Relaxed structures from a DFT study of BuSH adsorbed on bare W(110)

They can include metastable forms and reference structures, such as a clean host or a free molecule. Learned potentials proposed many of the starting structures, and made any amorphous part.

A slab (C4H10SW64), relaxed in r2SCAN+rVV10 with the first 32 atoms held:
79
Lattice="10.9511 0 0 -3.6504 10.3248 0 0 0 28" pbc="T T F"
W 0.913 1.291 5
W 3.65 1.291 5
W 6.388 1.291 5
W 9.126 1.291 5
W 0 3.872 5
W 2.738 3.872 5
W 5.476 3.872 5
W 8.213 3.872 5
W -0.913 6.453 5
W 1.825 6.453 5
W 4.563 6.453 5
W 7.301 6.453 5
W -1.825 9.034 5
W 0.913 9.034 5
W 3.65 9.034 5
W 6.388 9.034 5
W 0 0 7.235
W 2.738 0 7.235
W 5.476 0 7.235
W 8.213 0 7.235
W -0.913 2.581 7.235
W 1.825 2.581 7.235
W 4.563 2.581 7.235
W 7.301 2.581 7.235
W -1.825 5.162 7.235
W 0.913 5.162 7.235
W 3.65 5.162 7.235
W 6.388 5.162 7.235
W -2.738 7.744 7.235
W 0 7.744 7.235
W 2.738 7.744 7.235
W 5.476 7.744 7.235
W 0.91 1.288 9.483
W 3.653 1.29 9.48
W 6.391 1.29 9.472
W 9.125 1.291 9.479
W -0.003 3.872 9.475
W 2.724 3.866 9.465
W 5.471 3.878 9.488
W 8.207 3.878 9.484
W 1.829 6.448 9.48
W 4.57 6.447 9.484
W -0.91 6.453 9.474
W 7.314 6.455 9.471
W -1.822 9.037 9.482
W 0.914 9.033 9.479
W 3.647 9.034 9.472
W 6.387 9.036 9.477
W 0.001 0 11.648
W 2.735 0 11.649
W 8.21 0.005 11.643
W 4.56 2.549 11.616
W 1.818 2.58 11.634
W 7.297 2.563 11.647
W 10.036 2.579 11.644
W -1.825 5.158 11.645
W 0.912 5.166 11.641
W -2.727 7.744 11.636
W 0.002 7.745 11.642
W 2.739 7.76 11.647
W 5.484 7.774 11.61
W 1.83 10.321 11.646
W 6.424 5.144 11.71
W 3.616 5.18 11.688
S 4.987 5.197 13.682
H 2.977 7.348 14.335
H 4.97 4.138 14.539
H 5.43 7.355 14.559
H 2.501 4.989 14.996
C 4.847 6.523 14.967
H 0.663 6.666 15.055
C 3.413 6.917 15.252
C 2.516 5.791 15.744
H 5.364 6.125 15.844
C 1.09 6.269 15.981
H 3.434 7.736 15.98
H 0.448 5.454 16.319
H 2.932 5.359 16.662
H 1.057 7.063 16.73

A slab (C4H10SW64), relaxed in r2SCAN+rVV10 with the first 32 atoms held:
79
Lattice="10.9511 0 0 -3.6504 10.3248 0 0 0 28" pbc="T T F"
W 0.913 1.291 5
W 3.65 1.291 5
W 6.388 1.291 5
W 9.126 1.291 5
W 0 3.872 5
W 2.738 3.872 5
W 5.476 3.872 5
W 8.213 3.872 5
W -0.913 6.453 5
W 1.825 6.453 5
W 4.563 6.453 5
W 7.301 6.453 5
W -1.825 9.034 5
W 0.913 9.034 5
W 3.65 9.034 5
W 6.388 9.034 5
W 0 0 7.235
W 2.738 0 7.235
W 5.476 0 7.235
W 8.213 0 7.235
W -0.913 2.581 7.235
W 1.825 2.581 7.235
W 4.563 2.581 7.235
W 7.301 2.581 7.235
W -1.825 5.162 7.235
W 0.913 5.162 7.235
W 3.65 5.162 7.235
W 6.388 5.162 7.235
W -2.738 7.744 7.235
W 0 7.744 7.235
W 2.738 7.744 7.235
W 5.476 7.744 7.235
W 0.912 1.286 9.48
W 3.653 1.288 9.473
W 6.388 1.293 9.475
W 9.129 1.295 9.484
W -0.002 3.872 9.475
W 2.737 3.861 9.47
W 5.468 3.875 9.481
W 8.211 3.872 9.475
W 1.832 6.447 9.492
W -0.912 6.455 9.472
W 4.556 6.455 9.487
W 7.303 6.451 9.469
W -1.824 9.034 9.478
W 0.919 9.031 9.483
W 3.65 9.048 9.471
W 6.39 9.032 9.481
W 8.21 0.006 11.639
W 1.831 2.567 11.624
W 4.566 2.581 11.644
W 7.297 2.584 11.639
W 10.039 2.577 11.638
W 0.893 5.156 11.641
W 6.411 5.17 11.645
W 9.115 5.167 11.63
W -2.729 7.742 11.649
W -0.014 7.75 11.64
W 5.508 7.761 11.612
W -3.65 10.324 11.649
W -0.913 10.323 11.645
W 1.822 10.323 11.646
W 3.692 5.137 11.702
W 2.707 7.771 11.706
S 3.304 6.499 13.678
H 0.568 5.414 13.877
H 1.656 4.162 14.547
H 4.358 6.886 14.45
H 9.515 4.03 14.655
C 1.151 5.104 14.781
C 2.157 6.175 15.105
H 1.686 7.134 15.325
H -0.348 2.844 15.37
C -0.864 3.789 15.557
C 0.121 4.899 15.89
H 2.806 5.881 15.933
H -0.413 5.84 16.059
H 9.375 3.633 16.369
H 0.651 4.667 16.821

A slab (C4H10SW64), relaxed in r2SCAN+rVV10 with the first 32 atoms held:
79
Lattice="10.9511 0 0 -3.6504 10.3248 0 0 0 28" pbc="T T F"
W 0.913 1.291 5
W 3.65 1.291 5
W 6.388 1.291 5
W 9.126 1.291 5
W 0 3.872 5
W 2.738 3.872 5
W 5.476 3.872 5
W 8.213 3.872 5
W -0.913 6.453 5
W 1.825 6.453 5
W 4.563 6.453 5
W 7.301 6.453 5
W -1.825 9.034 5
W 0.913 9.034 5
W 3.65 9.034 5
W 6.388 9.034 5
W 0 0 7.235
W 2.738 0 7.235
W 5.476 0 7.235
W 8.213 0 7.235
W -0.913 2.581 7.235
W 1.825 2.581 7.235
W 4.563 2.581 7.235
W 7.301 2.581 7.235
W -1.825 5.162 7.235
W 0.913 5.162 7.235
W 3.65 5.162 7.235
W 6.388 5.162 7.235
W -2.738 7.744 7.235
W 0 7.744 7.235
W 2.738 7.744 7.235
W 5.476 7.744 7.235
W 0.908 1.288 9.48
W 3.651 1.289 9.476
W 6.39 1.292 9.471
W 9.126 1.291 9.477
W -0.003 3.873 9.473
W 2.727 3.866 9.47
W 5.467 3.878 9.492
W 8.207 3.877 9.484
W 1.83 6.446 9.481
W 4.568 6.447 9.486
W -0.91 6.453 9.476
W 7.314 6.456 9.472
W -1.822 9.037 9.483
W 0.914 9.033 9.476
W 3.648 9.035 9.467
W 6.385 9.035 9.48
W -0.001 0 11.649
W 8.208 0.008 11.646
W -0.911 2.58 11.645
W 1.813 2.582 11.629
W 4.559 2.563 11.637
W 7.313 2.57 11.637
W -1.824 5.16 11.649
W 0.911 5.167 11.645
W -2.73 7.743 11.639
W 0.001 7.742 11.642
W 2.738 7.766 11.642
W 5.481 7.781 11.611
W -0.918 10.321 11.638
W 1.831 10.314 11.631
W 6.428 5.143 11.708
W 3.615 5.192 11.701
S 5.009 5.311 13.676
H 4.342 2.501 13.96
H 6.074 2.547 14.393
H 4.971 6.451 14.422
H 4.319 0.056 14.684
C 5.067 2.739 14.776
H 6.002 0.159 15.197
C 4.919 4.186 15.152
C 4.971 0.33 15.519
H 3.942 4.397 15.595
H 5.712 4.52 15.825
C 4.756 1.781 15.924
H 3.722 1.934 16.249
H 1.106 9.974 16.345
H 5.395 2.034 16.777

A slab (C4H10SW64), relaxed in r2SCAN+rVV10 with the first 32 atoms held:
79
Lattice="10.9511 0 0 -3.6504 10.3248 0 0 0 28" pbc="T T F"
W 0.913 1.291 5
W 3.65 1.291 5
W 6.388 1.291 5
W 9.126 1.291 5
W 0 3.872 5
W 2.738 3.872 5
W 5.476 3.872 5
W 8.213 3.872 5
W -0.913 6.453 5
W 1.825 6.453 5
W 4.563 6.453 5
W 7.301 6.453 5
W -1.825 9.034 5
W 0.913 9.034 5
W 3.65 9.034 5
W 6.388 9.034 5
W 0 0 7.235
W 2.738 0 7.235
W 5.476 0 7.235
W 8.213 0 7.235
W -0.913 2.581 7.235
W 1.825 2.581 7.235
W 4.563 2.581 7.235
W 7.301 2.581 7.235
W -1.825 5.162 7.235
W 0.913 5.162 7.235
W 3.65 5.162 7.235
W 6.388 5.162 7.235
W -2.738 7.744 7.235
W 0 7.744 7.235
W 2.738 7.744 7.235
W 5.476 7.744 7.235
W 0.917 1.29 9.474
W 3.656 1.285 9.483
W 6.392 1.283 9.486
W 9.14 1.294 9.466
W 0.003 3.874 9.483
W 2.738 3.871 9.478
W 5.471 3.874 9.469
W 8.211 3.874 9.475
W -0.915 6.45 9.483
W 1.827 6.452 9.481
W 4.566 6.453 9.471
W 7.3 6.454 9.478
W -1.827 9.034 9.475
W 0.901 9.031 9.471
W 3.645 9.039 9.487
W 6.383 9.039 9.481
W 2.74 0.004 11.645
W -0.902 2.58 11.632
W 1.827 2.583 11.645
W 4.561 2.6 11.64
W 7.302 2.612 11.605
W -1.824 5.163 11.648
W 0.91 5.163 11.65
W 3.654 5.158 11.645
W 6.383 5.168 11.642
W -0.006 7.744 11.638
W 2.733 7.715 11.618
W 5.473 7.724 11.645
W 8.212 7.742 11.643
W -3.648 10.32 11.642
W 5.446 0.024 11.71
W 4.601 10.304 11.699
S 6.88 0.092 13.691
H 6.641 2.344 14.302
H 9.11 1.622 14.509
H 3.309 9.405 14.603
C 7.012 1.489 14.884
H 8.249 3.848 15.24
C 8.431 1.717 15.366
H -0.268 3.337 15.419
H 6.295 1.291 15.685
C 8.603 3.109 15.969
H 8.722 0.945 16.086
C -0.893 3.396 16.315
H -0.776 4.395 16.737
H 7.97 3.217 16.857
H -0.508 2.676 17.04

A slab (C4H10SW64), relaxed in r2SCAN+rVV10 with the first 32 atoms held:
79
Lattice="10.9511 0 0 -3.6504 10.3248 0 0 0 28" pbc="T T F"
W 0.913 1.291 5
W 3.65 1.291 5
W 6.388 1.291 5
W 9.126 1.291 5
W 0 3.872 5
W 2.738 3.872 5
W 5.476 3.872 5
W 8.213 3.872 5
W -0.913 6.453 5
W 1.825 6.453 5
W 4.563 6.453 5
W 7.301 6.453 5
W -1.825 9.034 5
W 0.913 9.034 5
W 3.65 9.034 5
W 6.388 9.034 5
W 0 0 7.235
W 2.738 0 7.235
W 5.476 0 7.235
W 8.213 0 7.235
W -0.913 2.581 7.235
W 1.825 2.581 7.235
W 4.563 2.581 7.235
W 7.301 2.581 7.235
W -1.825 5.162 7.235
W 0.913 5.162 7.235
W 3.65 5.162 7.235
W 6.388 5.162 7.235
W -2.738 7.744 7.235
W 0 7.744 7.235
W 2.738 7.744 7.235
W 5.476 7.744 7.235
W 7.308 6.475 9.45
W 0.908 1.291 9.478
W 3.633 1.277 9.454
W 6.376 1.294 9.485
W 9.117 1.297 9.486
W 0.002 3.868 9.471
W 2.744 3.865 9.487
W 5.478 3.87 9.485
W 8.206 3.882 9.485
W 1.835 6.446 9.483
W 4.571 6.45 9.486
W -0.905 6.453 9.479
W -1.825 9.034 9.479
W 0.915 9.027 9.48
W 3.654 9.034 9.471
W 6.386 9.039 9.477
W 1.816 2.574 11.645
W 0.914 5.145 11.643
W -1.819 5.168 11.628
W -2.737 7.741 11.631
W 0.001 7.742 11.642
W 2.755 7.748 11.643
W 5.479 7.753 11.642
W -3.633 10.312 11.641
W -0.911 10.323 11.633
W 1.822 10.317 11.628
W -0.908 2.585 11.665
W 4.525 2.552 11.674
W 7.315 2.573 11.706
W 3.61 5.191 11.668
W 6.401 5.207 11.667
W 4.56 10.322 11.665
H 8.584 1.678 12.799
S 5.866 3.605 13.399
H 6.632 6.104 14.748
H 8.28 4.137 14.777
H -1.873 6.529 14.923
C 6.298 3.442 15.201
H 6.472 2.373 15.329
C 7.502 4.301 15.535
C 7.178 5.786 15.644
H 5.399 3.738 15.744
C 8.426 6.642 15.795
H 8.175 7.7 15.882
H 7.923 3.937 16.48
H 6.501 5.945 16.491
H -1.948 6.356 16.678

A slab (C4H10SW64), relaxed in r2SCAN+rVV10 with the first 32 atoms held:
79
Lattice="10.9511 0 0 -3.6504 10.3248 0 0 0 28" pbc="T T F"
W 0.913 1.291 5
W 3.65 1.291 5
W 6.388 1.291 5
W 9.126 1.291 5
W 0 3.872 5
W 2.738 3.872 5
W 5.476 3.872 5
W 8.213 3.872 5
W -0.913 6.453 5
W 1.825 6.453 5
W 4.563 6.453 5
W 7.301 6.453 5
W -1.825 9.034 5
W 0.913 9.034 5
W 3.65 9.034 5
W 6.388 9.034 5
W 0 0 7.235
W 2.738 0 7.235
W 5.476 0 7.235
W 8.213 0 7.235
W -0.913 2.581 7.235
W 1.825 2.581 7.235
W 4.563 2.581 7.235
W 7.301 2.581 7.235
W -1.825 5.162 7.235
W 0.913 5.162 7.235
W 3.65 5.162 7.235
W 6.388 5.162 7.235
W -2.738 7.744 7.235
W 0 7.744 7.235
W 2.738 7.744 7.235
W 5.476 7.744 7.235
W 0.911 1.291 9.48
W 3.656 1.284 9.479
W 6.389 1.29 9.47
W 9.124 1.296 9.479
W 2.725 3.848 9.451
W -0.008 3.873 9.476
W 5.468 3.875 9.49
W 8.204 3.877 9.479
W 1.832 6.448 9.49
W -0.913 6.455 9.469
W 4.559 6.457 9.484
W 7.294 6.459 9.488
W -1.82 9.033 9.479
W 0.924 9.028 9.483
W 3.658 9.031 9.489
W 6.407 9.051 9.452
W 0.004 0.004 11.627
W 8.213 0.008 11.63
W -0.907 2.59 11.642
W 1.812 2.585 11.642
W 4.581 2.562 11.648
W 7.29 2.576 11.645
W -1.83 5.174 11.641
W 0.882 5.175 11.63
W -2.735 7.746 11.644
W -0.903 10.32 11.642
W 5.485 0.002 11.65
W 3.621 5.13 11.69
W 6.441 5.13 11.673
W -0.001 7.74 11.65
W 2.686 7.774 11.719
W 5.511 7.764 11.662
H 3.31 3.474 12.755
S 4.16 6.746 13.379
H 6.454 5.209 14.112
H 6.352 2.877 14.999
H 4.274 4.361 15.056
H 7.942 3.599 15.243
C 6.316 5.029 15.198
C 4.226 6.5 15.213
C 6.892 3.665 15.532
H 3.188 6.579 15.539
C 4.843 5.155 15.553
H 4.801 7.346 15.592
H 6.893 5.828 15.677
H 6.817 3.46 16.603
H 4.715 5 16.631

A slab (C4H10SW64), relaxed in rev-vdW-DF2 with the first 32 atoms held:
79
Lattice="10.9873 0 0 -3.6624 10.3589 0 0 0 28.0924" pbc="T T F"
W 0.916 1.295 5.016
W 3.662 1.295 5.016
W 6.409 1.295 5.016
W 9.156 1.295 5.016
W 0 3.885 5.016
W 2.747 3.885 5.016
W 5.494 3.885 5.016
W 8.24 3.885 5.016
W -0.916 6.474 5.016
W 1.831 6.474 5.016
W 4.578 6.474 5.016
W 7.325 6.474 5.016
W -1.831 9.064 5.016
W 0.916 9.064 5.016
W 3.662 9.064 5.016
W 6.409 9.064 5.016
W 0 0 7.259
W 2.747 0 7.259
W 5.494 0 7.259
W 8.24 0 7.259
W -0.916 2.59 7.259
W 1.831 2.59 7.259
W 4.578 2.59 7.259
W 7.325 2.59 7.259
W -1.831 5.179 7.259
W 0.916 5.179 7.259
W 3.662 5.179 7.259
W 6.409 5.179 7.259
W -2.747 7.77 7.259
W 0 7.77 7.259
W 2.747 7.77 7.259
W 5.494 7.77 7.259
W 0.914 1.293 9.509
W 3.665 1.293 9.506
W 6.412 1.294 9.499
W 9.155 1.296 9.506
W -0.004 3.886 9.503
W 2.733 3.879 9.493
W 5.489 3.891 9.515
W 8.233 3.891 9.511
W -0.912 6.474 9.502
W 1.837 6.469 9.508
W 4.585 6.468 9.511
W 7.339 6.477 9.498
W -1.829 9.066 9.509
W 0.917 9.064 9.505
W 3.659 9.065 9.498
W 6.409 9.068 9.502
W 4.571 2.555 11.646
W 5.507 7.803 11.639
W 0.001 0.001 11.681
W 2.745 -0.001 11.682
W 8.237 0.006 11.676
W 1.823 2.587 11.668
W 7.32 2.571 11.678
W 10.069 2.59 11.676
W -1.831 5.178 11.679
W 0.916 5.183 11.675
W 3.626 5.202 11.719
W 6.449 5.159 11.738
W -2.735 7.772 11.669
W 0.003 7.77 11.675
W 2.749 7.788 11.678
W 1.836 10.354 11.679
S 5.008 5.222 13.723
H 3.068 7.452 14.354
H 4.989 4.155 14.593
H 5.534 7.376 14.603
C 4.909 6.566 15.016
H 2.484 5.125 15.079
H 0.709 6.893 15.124
C 3.488 7.023 15.29
C 2.542 5.948 15.815
H 5.407 6.145 15.903
H 3.542 7.87 15.999
C 1.137 6.495 16.058
H 0.46 5.712 16.427
H 2.951 5.513 16.744
H 1.149 7.312 16.797

A slab (C4H10SW64), relaxed in vdW-DF2 with the first 32 atoms held:
79
Lattice="11.2424 0 0 -3.7475 10.5994 0 0 0 28.7448" pbc="T T F"
W 0.937 1.325 5.133
W 3.747 1.325 5.133
W 6.558 1.325 5.133
W 9.369 1.325 5.133
W 0 3.975 5.133
W 2.811 3.975 5.133
W 5.622 3.975 5.133
W 8.431 3.975 5.133
W -0.937 6.625 5.133
W 1.873 6.625 5.133
W 4.684 6.625 5.133
W 7.495 6.625 5.133
W -1.874 9.274 5.133
W 0.937 9.274 5.133
W 3.747 9.274 5.133
W 6.558 9.274 5.133
W 0 0 7.428
W 2.811 0 7.428
W 5.622 0 7.428
W 8.431 0 7.428
W -0.937 2.65 7.428
W 1.873 2.65 7.428
W 4.684 2.65 7.428
W 7.495 2.65 7.428
W -1.874 5.299 7.428
W 0.937 5.299 7.428
W 3.747 5.299 7.428
W 6.558 5.299 7.428
W -2.811 7.95 7.428
W 0 7.95 7.428
W 2.811 7.95 7.428
W 5.622 7.95 7.428
W 0.936 1.323 9.734
W 3.75 1.322 9.728
W 6.561 1.323 9.722
W 9.368 1.326 9.729
W -0.004 3.976 9.726
W 2.798 3.971 9.721
W 5.617 3.984 9.742
W 8.423 3.983 9.736
W -0.934 6.624 9.726
W 1.881 6.617 9.732
W 4.691 6.615 9.74
W 7.508 6.626 9.725
W -1.873 9.276 9.734
W 0.937 9.273 9.729
W 3.744 9.275 9.721
W 6.557 9.278 9.726
W 1.865 2.643 11.943
W 4.672 2.602 11.914
W -2.799 7.956 11.945
W 2.815 7.968 11.948
W 5.636 7.991 11.912
W 0.002 0.003 11.957
W 8.428 0.007 11.951
W 7.49 2.627 11.952
W 10.302 2.651 11.951
W 0.94 5.3 11.95
W 3.703 5.325 12.006
W 6.604 5.277 12.019
W 9.366 5.299 11.954
W 0.004 7.948 11.951
W -0.941 10.596 11.959
W 1.878 10.591 11.953
S 5.119 5.28 14.103
H 5.096 4.171 14.905
H 3.09 7.412 14.964
H 5.572 7.411 15.149
C 4.991 6.564 15.516
H 2.617 5.01 15.598
H 0.75 6.679 15.741
C 3.548 6.953 15.85
C 2.653 5.804 16.352
H 5.514 6.098 16.353
C 1.215 6.275 16.645
H 3.597 7.744 16.61
H 0.595 5.449 16.999
H 3.093 5.363 17.255
H 1.204 7.059 17.408

A slab (C4H10SW64), relaxed in rev-vdW-DF2 with the first 32 atoms held:
79
Lattice="10.9873 0 0 -3.6624 10.3589 0 0 0 28.0924" pbc="T T F"
W 0.916 1.295 5.016
W 3.662 1.295 5.016
W 6.409 1.295 5.016
W 9.156 1.295 5.016
W 0 3.885 5.016
W 2.747 3.885 5.016
W 5.494 3.885 5.016
W 8.24 3.885 5.016
W -0.916 6.474 5.016
W 1.831 6.474 5.016
W 4.578 6.474 5.016
W 7.325 6.474 5.016
W -1.831 9.064 5.016
W 0.916 9.064 5.016
W 3.662 9.064 5.016
W 6.409 9.064 5.016
W 0 0 7.259
W 2.747 0 7.259
W 5.494 0 7.259
W 8.24 0 7.259
W -0.916 2.59 7.259
W 1.831 2.59 7.259
W 4.578 2.59 7.259
W 7.325 2.59 7.259
W -1.831 5.179 7.259
W 0.916 5.179 7.259
W 3.662 5.179 7.259
W 6.409 5.179 7.259
W -2.747 7.77 7.259
W 0 7.77 7.259
W 2.747 7.77 7.259
W 5.494 7.77 7.259
W 0.914 1.296 9.508
W 3.668 1.289 9.504
W 6.409 1.294 9.498
W 9.154 1.299 9.507
W -0.007 3.886 9.504
W 2.736 3.861 9.479
W 5.486 3.886 9.515
W 8.233 3.889 9.507
W -0.916 6.477 9.497
W 1.838 6.468 9.517
W 4.573 6.479 9.509
W 7.319 6.482 9.513
W -1.826 9.063 9.505
W 0.925 9.059 9.509
W 3.67 9.062 9.516
W 6.429 9.079 9.48
W 0.005 0.004 11.662
W 5.502 0.008 11.683
W 8.243 0.01 11.663
W -0.909 2.598 11.677
W 1.818 2.594 11.676
W 4.599 2.575 11.681
W 7.318 2.582 11.679
W 6.467 5.141 11.693
W -1.834 5.189 11.677
W 0.885 5.188 11.662
W 3.641 5.153 11.723
W -2.747 7.769 11.678
W -0.007 7.766 11.682
W 2.677 7.812 11.738
W 5.529 7.779 11.696
W -0.906 10.355 11.672
H 3.337 3.49 12.803
S 4.124 6.806 13.421
H 6.373 5.24 14.231
H 6.226 2.921 15.183
H 4.157 4.441 15.156
C 6.216 5.09 15.325
C 4.138 6.591 15.275
H 7.832 3.635 15.437
H 3.084 6.69 15.572
C 6.769 3.723 15.708
C 4.733 5.244 15.652
H 4.716 7.446 15.656
H 6.796 5.898 15.805
H 4.58 5.107 16.738
H 6.675 3.546 16.79

A slab (C4H10SW64), relaxed in vdW-DF2 with the first 32 atoms held:
79
Lattice="11.2424 0 0 -3.7475 10.5994 0 0 0 28.7448" pbc="T T F"
W 0.937 1.325 5.133
W 3.747 1.325 5.133
W 6.558 1.325 5.133
W 9.369 1.325 5.133
W 0 3.975 5.133
W 2.811 3.975 5.133
W 5.622 3.975 5.133
W 8.431 3.975 5.133
W -0.937 6.625 5.133
W 1.873 6.625 5.133
W 4.684 6.625 5.133
W 7.495 6.625 5.133
W -1.874 9.274 5.133
W 0.937 9.274 5.133
W 3.747 9.274 5.133
W 6.558 9.274 5.133
W 0 0 7.428
W 2.811 0 7.428
W 5.622 0 7.428
W 8.431 0 7.428
W -0.937 2.65 7.428
W 1.873 2.65 7.428
W 4.684 2.65 7.428
W 7.495 2.65 7.428
W -1.874 5.299 7.428
W 0.937 5.299 7.428
W 3.747 5.299 7.428
W 6.558 5.299 7.428
W -2.811 7.95 7.428
W 0 7.95 7.428
W 2.811 7.95 7.428
W 5.622 7.95 7.428
W 0.934 1.326 9.734
W 3.754 1.319 9.728
W 6.557 1.323 9.72
W 9.368 1.328 9.732
W -0.006 3.976 9.728
W 2.803 3.952 9.707
W 5.612 3.975 9.736
W 8.427 3.976 9.727
W -0.937 6.628 9.719
W 1.882 6.618 9.742
W 4.677 6.631 9.743
W 7.489 6.632 9.735
W -1.869 9.274 9.729
W 0.946 9.269 9.73
W 3.756 9.271 9.743
W 6.577 9.285 9.71
W 0.006 0.003 11.941
W 8.437 0.015 11.934
W 0.902 5.305 11.933
W 6.628 5.254 11.947
W -0.927 10.593 11.944
W 5.629 0.011 11.955
W 4.71 2.64 11.957
W 7.487 2.643 11.954
W -0.926 2.656 11.953
W 1.854 2.651 11.952
W -1.875 5.307 11.953
W 3.729 5.274 12.013
W -0.006 7.944 11.956
W 8.424 7.949 11.953
W 2.727 7.999 12.012
W 5.663 7.954 11.987
H 3.455 3.569 13.091
S 4.167 6.987 13.777
H 6.336 5.402 14.955
H 3.985 4.662 15.626
C 4.016 6.818 15.685
H 6.003 3.069 15.826
H 2.954 6.964 15.88
C 6.047 5.243 16.001
H 4.59 7.657 16.081
C 4.527 5.454 16.158
H 7.575 3.714 16.305
C 6.497 3.836 16.431
H 6.581 6.005 16.581
H 4.253 5.355 17.216
H 6.254 3.647 17.481
